Relaxed structures from a DFT study of F on O's site in amorphous Ga-Zn oxide (Ga:Zn = 2:1)

They can include metastable forms and reference structures, such as a clean host or a free molecule. Learned potentials proposed many of the starting structures, and made any amorphous part.

A periodic cell (FGa48O95Zn24, charge +1), relaxed in r2SCAN:
168
Lattice="12.8389 0 0 0 12.8389 0 0 0 12.8389" pbc="T T T"
O 1.465 3.998 0.049
Zn 9.269 7.815 0.09
Zn 4.459 8.219 0.178
Ga 12.481 3.94 0.319
O 11.139 10.609 0.324
O 11.867 2.176 0.418
O 0.638 12.521 0.412
O 4.739 6.316 0.538
O 5.284 12.198 0.5
O 5.916 9.477 0.637
O 6.92 4.579 0.759
Zn 3.468 11.222 0.824
Ga 10.116 1.413 0.909
Zn 2.786 2.785 0.921
O 9.305 12.521 0.975
O 7.684 7.561 1.208
Ga 7.235 2.831 1.341
O 3.213 9.229 1.281
Ga 12.821 0.978 1.515
Ga 11.916 6.643 1.472
O 10.681 7.997 1.541
O 9.038 2.725 1.639
Ga 1.451 8.814 1.741
O 11.706 4.823 1.781
Ga 11.232 9.72 1.934
Ga 7.406 5.923 1.966
O 1.403 1.938 2.106
Ga 7.016 9.024 2.133
O 3.938 3.812 2.163
Ga 4.383 5.63 2.176
O 0.732 7.122 2.19
O 7.436 10.874 2.256
O 0.174 10.098 2.381
O 11.235 0.815 2.486
Zn 5.801 11.93 2.505
Zn 10.133 4.026 2.673
Ga 8.979 11.796 2.663
O 9.019 5.623 2.788
O 3.876 11.521 2.805
O 6.408 2.388 2.949
O 5.984 5.845 3.116
Zn 3.949 9.521 3.116
O 10.196 10.539 3.186
O 3.319 6.565 3.298
Ga 1.583 6.088 3.478
O 5.687 8.942 3.499
Ga 4.776 3.009 3.623
O 8.726 0.39 3.834
Ga 1.763 2.521 3.772
O 2.168 9.183 3.759
O 8.223 8.373 3.909
O 1.345 4.35 3.962
Ga 10.444 1.257 4.127
O 3.445 1.734 4.089
Ga 0.962 10.579 4.068
O 5.709 0.029 4.192
Ga 9.195 6.809 4.179
Ga 7.099 1.224 4.325
O 10.143 3.03 4.316
O 1.673 12.259 4.345
Ga 3.636 12.669 4.31
O 10.831 7.597 4.515
Zn 5.164 6.021 4.862
Zn 10.492 9.599 4.88
Ga 6.8 8.831 4.965
O 0.546 2.298 5.118
O 4.911 4.079 5.095
O 0.927 6.739 5.093
O 12.428 10.193 5.226
Zn 2.419 8.02 5.337
O 11.312 0.378 5.435
Zn 0.388 0.408 5.482
Zn 8.827 3.629 5.589
O 8.756 5.653 5.592
Ga 12.035 6.814 5.63
O 7.294 2.384 5.71
Ga 0.524 4.055 5.695
O 6.432 7.307 6.02
O 6.863 10.331 6.009
O 11.788 5.026 6.122
O 3.795 6.83 6.065
O 3.931 12.087 6.146
O 9.98 10.424 6.517
Zn 5.754 3.284 6.629
O 1.859 9.303 6.599
Zn 10.793 12.045 6.757
O 1.84 4.233 6.949
Ga 0.091 9.51 6.859
Ga 5.444 11.18 6.862
Ga 7.932 6.571 6.955
O 11.972 7.911 7.144
O 1.167 0.307 7.228
Ga 3.129 5.54 7.185
Zn 5.024 7.894 7.266
O 8.896 8.091 7.294
Zn 8.322 10.033 7.316
O 9.531 3.378 7.439
O 4.698 9.697 7.646
Ga 2.944 12.829 7.554
Ga 10.859 4.584 7.776
O 4.353 4.334 7.877
O 3.72 1.515 8.124
Zn 2.854 9.787 8.093
Ga 10.477 7.826 8.225
O 6.03 12.339 8.16
O 12.782 10.539 8.329
Zn 2.804 3.13 8.399
O 7.468 5.563 8.373
O 6.518 2.927 8.46
O 2.227 6.461 8.517
O 12.41 4.172 8.622
O 11.346 12.477 8.586
Ga 8.337 2.815 8.732
Zn 5.486 1.313 8.818
O 10.17 6.06 8.759
Ga 0.513 12.412 8.784
O 4.866 6.913 8.923
O 2.442 11.583 8.935
Zn 5.77 4.816 9.079
Ga 0.807 5.457 9.14
O 8.006 10.6 9.151
O 8.481 1.054 9.444
O 10.46 9.111 9.587
Zn 0.13 2.584 9.71
Ga 11.49 10.683 9.685
Ga 10.229 0.516 9.81
O 11.091 2.116 9.833
O 2.261 8.929 9.817
Ga 6.789 11.856 9.793
O 1.761 3.929 9.923
Ga 8.482 5.858 9.998
O 12.62 6.743 9.995
Ga 3.266 7.362 9.95
O 7.759 7.795 9.958
O 0.917 0.865 10.081
O 8.799 3.947 10.201
Ga 6.03 7.429 10.308
Ga 8.7 9.332 10.276
O 5.826 0.571 10.602
Ga 2.092 10.566 10.555
O 6.506 5.642 10.834
F 5.687 10.602 10.779
O 0.208 10.934 10.794
O 10.364 11.771 10.795
Ga 10.187 3.1 11.087
Ga 11.325 6.088 11.13
O 4.607 8.123 11.137
O 2.366 6.431 11.291
Zn 7.709 1.128 11.449
Ga 2.54 4.613 11.505
O 9.575 6.508 11.455
O 4.255 4.017 11.641
O 11.487 4.272 11.585
Zn 0.833 7.643 11.57
Zn 1.846 0.419 11.723
O 7.718 11.904 11.661
O 2.789 11.494 11.906
O 9.506 1.647 11.971
O 8.813 9.564 12.096
Ga 5.024 0.922 12.278
Ga 5.588 5.022 12.332
Ga 9.515 11.312 12.38
O 3.31 1.404 12.548
Ga 6.399 10.927 12.535
O 12.376 6.553 12.569
Ga 0.052 10.873 12.662
O 6.503 1.926 12.789
O 0.84 9.172 12.796

A periodic cell (FGa48O95Zn24, charge +1), relaxed in HSE06:
168
Lattice="12.8389 0 0 0 12.8389 0 0 0 12.8389" pbc="T T T"
O 1.454 3.988 0.04
Zn 9.268 7.814 0.093
Zn 4.473 8.218 0.183
Ga 12.474 3.943 0.322
O 11.151 10.614 0.322
O 11.859 2.182 0.427
O 0.624 12.524 0.408
O 4.741 6.312 0.547
O 5.281 12.195 0.501
O 5.929 9.477 0.644
O 6.91 4.579 0.763
Zn 3.471 11.22 0.82
Ga 10.112 1.413 0.907
Zn 2.78 2.779 0.915
O 9.315 12.515 0.966
O 7.691 7.563 1.222
Ga 7.233 2.832 1.335
O 3.21 9.232 1.28
Ga 12.816 0.981 1.509
Ga 11.929 6.645 1.471
O 10.702 7.999 1.529
O 9.032 2.723 1.632
Ga 1.452 8.817 1.743
O 11.704 4.83 1.779
Ga 11.242 9.721 1.924
Ga 7.397 5.925 1.968
O 1.395 1.935 2.109
Ga 7.02 9.026 2.144
O 3.937 3.806 2.163
Ga 4.381 5.619 2.177
O 0.741 7.122 2.187
O 7.439 10.877 2.254
O 0.178 10.092 2.389
O 11.233 0.815 2.478
Zn 5.802 11.927 2.518
Zn 10.123 4.032 2.664
Ga 8.984 11.794 2.653
O 9.002 5.624 2.797
O 3.879 11.529 2.813
O 6.408 2.385 2.94
O 5.976 5.85 3.111
Zn 3.946 9.532 3.111
O 10.194 10.531 3.167
O 3.316 6.542 3.301
Ga 1.58 6.086 3.475
O 5.688 8.958 3.502
Ga 4.777 3 3.614
O 8.729 0.388 3.82
Ga 1.764 2.527 3.766
O 2.171 9.183 3.766
O 8.209 8.369 3.913
O 1.337 4.352 3.958
Ga 10.444 1.255 4.116
O 3.441 1.734 4.079
Ga 0.965 10.574 4.072
O 5.712 0.045 4.193
Ga 9.186 6.812 4.182
Ga 7.108 1.227 4.315
O 10.146 3.025 4.303
Ga 3.632 12.674 4.312
O 1.675 12.249 4.353
O 10.817 7.595 4.526
Zn 5.148 6.013 4.858
Zn 10.499 9.615 4.875
Ga 6.793 8.834 4.966
O 0.567 2.308 5.125
O 4.924 4.067 5.083
O 0.911 6.738 5.079
O 12.434 10.19 5.229
Zn 2.4 8.013 5.346
O 11.314 0.383 5.423
Zn 0.393 0.421 5.482
Zn 8.848 3.629 5.59
O 8.752 5.661 5.596
Ga 12.028 6.816 5.63
O 7.31 2.384 5.695
Ga 0.536 4.063 5.695
O 6.431 7.312 6.02
O 6.852 10.331 6.01
O 11.801 5.03 6.128
O 3.788 6.827 6.07
O 3.936 12.106 6.15
O 9.96 10.456 6.497
Zn 5.77 3.277 6.614
O 1.843 9.286 6.613
Zn 10.776 12.072 6.759
O 1.851 4.243 6.945
Ga 0.083 9.513 6.864
Ga 5.439 11.183 6.86
Ga 7.931 6.581 6.953
O 11.958 7.92 7.138
O 1.171 0.31 7.229
Ga 3.136 5.546 7.2
Zn 5.021 7.891 7.264
O 8.888 8.099 7.305
Zn 8.318 10.045 7.313
O 9.543 3.387 7.445
O 4.684 9.698 7.615
Ga 2.944 12.837 7.559
Ga 10.871 4.59 7.778
O 4.363 4.339 7.873
O 3.723 1.509 8.147
Zn 2.851 9.791 8.088
Ga 10.47 7.83 8.221
O 6.028 12.325 8.169
O 12.769 10.554 8.323
O 6.531 2.921 8.447
Zn 2.819 3.138 8.391
O 7.472 5.581 8.376
O 2.231 6.455 8.53
O 12.417 4.178 8.625
O 11.343 12.486 8.588
Ga 8.348 2.819 8.731
O 10.171 6.066 8.744
Zn 5.497 1.304 8.823
Ga 0.509 12.418 8.775
O 4.862 6.92 8.924
O 2.435 11.584 8.928
Zn 5.787 4.805 9.072
Ga 0.813 5.456 9.151
O 7.984 10.584 9.16
O 8.497 1.07 9.444
O 10.455 9.122 9.572
Zn 0.13 2.585 9.717
Ga 11.486 10.689 9.683
Ga 10.234 0.523 9.813
O 11.094 2.119 9.848
O 2.285 8.936 9.819
Ga 6.767 11.832 9.803
O 1.764 3.928 9.924
Ga 8.495 5.863 9.99
O 12.619 6.73 10.005
Ga 3.271 7.364 9.959
O 7.759 7.786 9.981
O 0.912 0.857 10.076
O 8.805 3.954 10.194
Ga 6.031 7.405 10.305
Ga 8.7 9.324 10.274
Ga 2.083 10.571 10.541
O 5.832 0.558 10.608
O 6.495 5.626 10.833
F 5.668 10.602 10.798
O 0.202 10.921 10.789
O 10.361 11.776 10.789
Ga 10.18 3.101 11.088
Ga 11.331 6.081 11.14
O 4.619 8.101 11.143
O 2.368 6.426 11.288
Zn 7.714 1.11 11.45
O 9.585 6.509 11.447
Ga 2.533 4.612 11.508
O 11.473 4.27 11.597
Zn 0.835 7.632 11.583
Zn 1.847 0.415 11.722
O 4.241 4.019 11.67
O 7.715 11.885 11.664
O 2.76 11.481 11.909
O 9.504 1.653 11.974
O 8.838 9.561 12.087
Ga 5.03 0.918 12.281
Ga 5.581 5.023 12.335
Ga 9.525 11.306 12.375
O 3.318 1.396 12.545
Ga 6.399 10.93 12.55
O 12.384 6.535 12.573
Ga 0.059 10.873 12.654
O 6.508 1.914 12.791
O 0.833 9.17 12.805

A periodic cell (FGa48O95Zn24, charge -1), relaxed in r2SCAN:
168
Lattice="12.8389 0 0 0 12.8389 0 0 0 12.8389" pbc="T T T"
Zn 9.266 7.832 0.034
O 1.361 4.048 0.134
Zn 4.367 8.271 0.219
O 11.366 10.797 0.19
Ga 12.36 4.027 0.29
O 6.468 1.719 0.449
O 11.74 2.233 0.416
O 5.729 9.692 0.376
O 5.038 12.292 0.372
O 0.641 12.637 0.497
O 6.836 4.734 0.749
O 9.179 12.48 0.809
Ga 9.982 1.426 0.855
O 4.87 6.506 0.897
Zn 3.292 11.367 0.88
Zn 2.595 2.924 1.166
O 7.653 7.719 1.2
O 3.118 9.283 1.291
Ga 7.181 3.043 1.429
O 10.74 8.1 1.395
Ga 12.701 1.048 1.53
Ga 11.871 6.67 1.459
O 8.985 2.777 1.625
Ga 1.385 8.84 1.748
Ga 11.353 9.836 1.737
O 11.629 4.86 1.814
Ga 6.816 9.255 1.782
Ga 7.262 6.086 1.97
O 0.69 7.128 2.198
Zn 5.736 12.127 2.233
O 1.175 2.055 2.303
O 3.85 3.907 2.335
O 7.316 10.947 2.334
O 11.08 0.765 2.4
Ga 4.355 5.701 2.408
O 0.198 10.112 2.492
Ga 8.92 11.8 2.552
Zn 10.053 4.055 2.651
O 8.91 5.653 2.709
O 3.835 11.57 2.791
O 10.169 10.53 2.938
O 6.466 2.671 3.12
Zn 3.937 9.593 3.108
O 5.996 5.834 3.302
O 5.696 8.899 3.309
O 3.2 6.634 3.429
Ga 1.48 6.084 3.525
O 8.695 0.403 3.738
Ga 4.754 3.055 3.722
O 2.204 9.278 3.873
O 5.666 0.163 3.985
Ga 1.707 2.508 3.963
Ga 10.408 1.237 4.08
O 3.424 1.772 4.102
O 1.286 4.357 4.114
O 8.358 8.328 4.102
Ga 9.17 6.67 4.196
Ga 0.981 10.663 4.161
Ga 7.099 1.264 4.271
O 10.132 3.022 4.28
Ga 3.663 12.713 4.3
O 10.857 7.428 4.374
O 1.699 12.352 4.438
Zn 10.105 9.353 4.519
Ga 6.765 8.829 4.81
Zn 5.284 5.946 5.089
O 0.888 6.789 5.127
O 4.863 4.045 5.266
Zn 2.489 7.983 5.314
O 11.394 0.446 5.355
O 12.485 10.402 5.416
O 0.802 2.341 5.545
Zn 8.823 3.548 5.59
O 8.706 5.546 5.59
Ga 11.995 6.819 5.647
Zn 0.431 0.431 5.733
O 7.324 2.275 5.771
Ga 0.588 4.147 5.892
O 6.736 10.276 5.943
O 9.7 10.509 5.918
O 6.459 7.356 6.024
O 4.013 12.177 6.133
O 11.789 5.037 6.215
O 3.857 6.842 6.155
Zn 10.977 11.75 6.362
Zn 5.753 3.161 6.684
O 1.931 9.127 6.725
Ga 7.942 6.556 6.942
Ga 0.177 9.474 6.912
Ga 5.441 11.196 6.906
O 11.942 7.925 7.13
Zn 8.38 9.909 7.064
O 9.026 8.006 7.182
O 1.752 4.549 7.255
Zn 5.073 8.047 7.263
O 9.579 3.269 7.412
Ga 3.231 5.701 7.424
O 1.178 12.835 7.442
Ga 2.997 0.003 7.564
O 4.634 9.792 7.712
Ga 10.861 4.502 7.822
O 3.731 1.611 7.994
O 4.344 4.401 8.076
O 6.03 12.417 8.191
O 7.526 5.462 8.304
Ga 10.498 7.751 8.282
Zn 2.763 9.692 8.284
O 11.122 12.118 8.286
O 6.49 2.876 8.45
O 0.158 10.322 8.501
Ga 8.298 2.739 8.633
Zn 2.867 3.174 8.599
O 12.397 4.058 8.686
O 10.228 5.979 8.825
O 2.307 6.583 8.753
O 4.966 7.092 8.931
O 8.193 10.551 8.851
Zn 5.352 1.319 8.989
O 8.47 0.874 9.142
Zn 5.863 4.785 9.15
Ga 0.86 5.396 9.083
O 2.804 11.633 9.082
Ga 0.896 12.116 9.186
Ga 7.396 12.105 9.376
Ga 10.235 0.348 9.469
Ga 11.432 10.676 9.534
O 10.476 9.069 9.571
Zn 0.133 2.483 9.697
O 11.105 1.882 9.83
O 8.002 7.671 9.795
O 1.783 3.979 10.03
Ga 8.508 5.767 10.006
O 12.648 6.669 9.988
O 1.186 0.961 10.087
O 8.843 3.826 10.082
Ga 3.391 7.346 10.143
O 2.829 9.113 10.139
Ga 6.225 7.53 10.233
Ga 8.641 9.365 10.202
F 6.442 9.44 10.541
O 10.071 11.721 10.601
Ga 3.558 10.766 10.696
O 12.758 11.405 10.665
O 5.681 1.263 10.824
O 6.647 5.613 10.793
Ga 10.165 2.935 11.015
Ga 11.308 5.989 11.061
O 7.259 11.911 11.229
O 4.836 7.38 11.43
O 11.442 4.159 11.478
O 9.583 6.396 11.518
O 2.341 6.528 11.49
Ga 2.477 4.697 11.638
Zn 0.752 7.608 11.635
Zn 7.482 1.015 11.72
O 4.222 4.242 11.831
Ga 5.705 10.997 11.846
Zn 1.79 0.565 11.862
O 9.287 1.652 11.953
O 8.922 9.595 12.021
O 2.342 11.403 12.019
Ga 5.492 5.449 12.306
Ga 9.709 11.264 12.325
Ga 0.371 10.978 12.404
Ga 4.884 1.215 12.463
O 12.357 6.344 12.57
O 3.154 1.576 12.78
O 0.663 9.135 12.827

A periodic cell (FGa48O95Zn24, charge -1), relaxed in HSE06:
168
Lattice="12.8389 0 0 0 12.8389 0 0 0 12.8389" pbc="T T T"
Zn 9.268 7.838 0.04
O 1.356 4.045 0.126
Zn 4.38 8.268 0.225
O 11.375 10.784 0.201
Ga 12.359 4.024 0.29
O 6.461 1.732 0.44
O 11.739 2.236 0.422
O 5.729 9.696 0.384
O 5.043 12.297 0.374
O 0.625 12.639 0.487
O 6.836 4.737 0.751
O 9.203 12.478 0.807
Ga 9.984 1.431 0.856
O 4.873 6.499 0.893
Zn 3.308 11.36 0.88
Zn 2.593 2.917 1.153
O 7.657 7.726 1.216
O 3.114 9.277 1.3
Ga 7.181 3.045 1.422
O 10.758 8.097 1.395
Ga 12.702 1.051 1.526
Ga 11.884 6.669 1.452
O 8.982 2.777 1.621
Ga 1.381 8.832 1.719
Ga 11.366 9.829 1.747
O 11.628 4.866 1.803
Ga 6.817 9.261 1.788
Ga 7.258 6.088 1.969
O 0.701 7.125 2.191
Zn 5.741 12.122 2.243
O 1.178 2.049 2.301
O 3.854 3.898 2.329
O 7.331 10.953 2.318
O 11.086 0.774 2.397
Ga 4.358 5.688 2.395
O 0.213 10.088 2.5
Ga 8.932 11.8 2.544
Zn 10.048 4.061 2.642
O 8.898 5.655 2.721
O 3.846 11.575 2.797
O 10.174 10.526 2.934
O 6.464 2.663 3.107
Zn 3.934 9.598 3.112
O 5.989 5.84 3.291
O 5.705 8.921 3.315
O 3.206 6.608 3.423
Ga 1.486 6.085 3.523
O 8.705 0.401 3.729
Ga 4.758 3.049 3.713
O 2.23 9.288 3.92
O 5.671 0.175 3.988
Ga 1.712 2.515 3.953
Ga 10.416 1.239 4.074
O 3.424 1.774 4.095
O 1.283 4.358 4.108
O 8.355 8.326 4.119
Ga 9.165 6.671 4.202
Ga 0.996 10.656 4.168
Ga 7.11 1.265 4.258
O 10.139 3.019 4.269
Ga 3.663 12.718 4.301
O 10.847 7.422 4.387
O 1.707 12.348 4.434
Zn 10.09 9.356 4.521
Ga 6.764 8.83 4.817
Zn 5.261 5.948 5.075
O 0.875 6.783 5.113
O 11.398 0.451 5.349
O 4.882 4.035 5.253
Zn 2.466 7.978 5.343
O 12.509 10.413 5.423
O 0.806 2.347 5.53
Zn 8.85 3.548 5.592
O 8.702 5.551 5.596
Ga 11.99 6.814 5.648
Zn 0.441 0.436 5.726
O 7.347 2.273 5.751
Ga 0.594 4.148 5.885
O 6.736 10.278 5.946
O 9.716 10.502 5.934
O 6.451 7.356 6.019
O 4.016 12.193 6.137
O 11.798 5.035 6.22
O 3.848 6.832 6.161
Zn 10.966 11.77 6.367
Zn 5.786 3.154 6.659
O 1.897 9.07 6.779
Ga 7.934 6.561 6.938
Ga 0.161 9.473 6.918
Ga 5.44 11.201 6.9
O 11.918 7.929 7.121
Zn 8.379 9.922 7.069
O 1.753 4.546 7.248
O 9.003 8.011 7.2
Zn 5.065 8.037 7.264
O 9.584 3.278 7.423
Ga 3.228 5.695 7.431
O 1.181 12.837 7.442
Ga 2.995 0.004 7.571
O 4.616 9.792 7.666
Ga 10.867 4.509 7.827
O 3.724 1.598 8.025
O 4.348 4.405 8.075
O 6.037 12.407 8.19
O 7.524 5.481 8.309
Ga 10.483 7.756 8.277
Zn 2.768 9.7 8.286
O 11.098 12.131 8.294
O 6.503 2.875 8.433
O 0.132 10.347 8.486
Ga 8.306 2.74 8.638
Zn 2.875 3.182 8.592
O 12.399 4.061 8.688
O 10.224 5.984 8.815
O 2.312 6.562 8.767
O 4.963 7.103 8.937
O 8.196 10.554 8.864
Zn 5.366 1.318 8.983
O 8.464 0.876 9.15
Zn 5.873 4.779 9.142
Ga 0.862 5.388 9.094
O 2.795 11.629 9.083
Ga 0.891 12.113 9.181
Ga 7.393 12.101 9.38
Ga 10.225 0.355 9.482
Ga 11.421 10.688 9.53
O 10.473 9.077 9.561
Zn 0.116 2.477 9.698
O 11.085 1.891 9.837
O 7.997 7.674 9.818
O 1.782 3.973 10.031
Ga 8.506 5.774 10.007
O 12.643 6.655 9.988
O 1.161 0.949 10.086
O 8.838 3.832 10.082
Ga 3.393 7.344 10.146
O 2.835 9.107 10.14
Ga 6.22 7.527 10.236
Ga 8.647 9.364 10.204
F 6.426 9.435 10.539
O 10.079 11.732 10.614
Ga 3.544 10.762 10.702
O 12.759 11.387 10.659
O 5.681 1.265 10.822
O 6.644 5.612 10.793
Ga 10.152 2.945 11.021
Ga 11.308 5.986 11.067
O 7.245 11.913 11.226
O 4.835 7.371 11.43
O 11.428 4.161 11.491
O 9.587 6.401 11.511
O 2.34 6.524 11.486
Ga 2.472 4.697 11.633
Zn 0.75 7.602 11.621
Zn 7.479 1.015 11.722
O 4.214 4.25 11.837
Zn 1.787 0.559 11.857
Ga 5.703 11 11.852
O 9.283 1.664 11.961
O 8.934 9.6 12.016
O 2.337 11.4 12.027
Ga 5.49 5.446 12.301
Ga 9.729 11.258 12.331
Ga 0.369 10.979 12.398
Ga 4.886 1.212 12.456
O 12.358 6.347 12.566
O 3.158 1.573 12.764
O 0.668 9.136 12.815
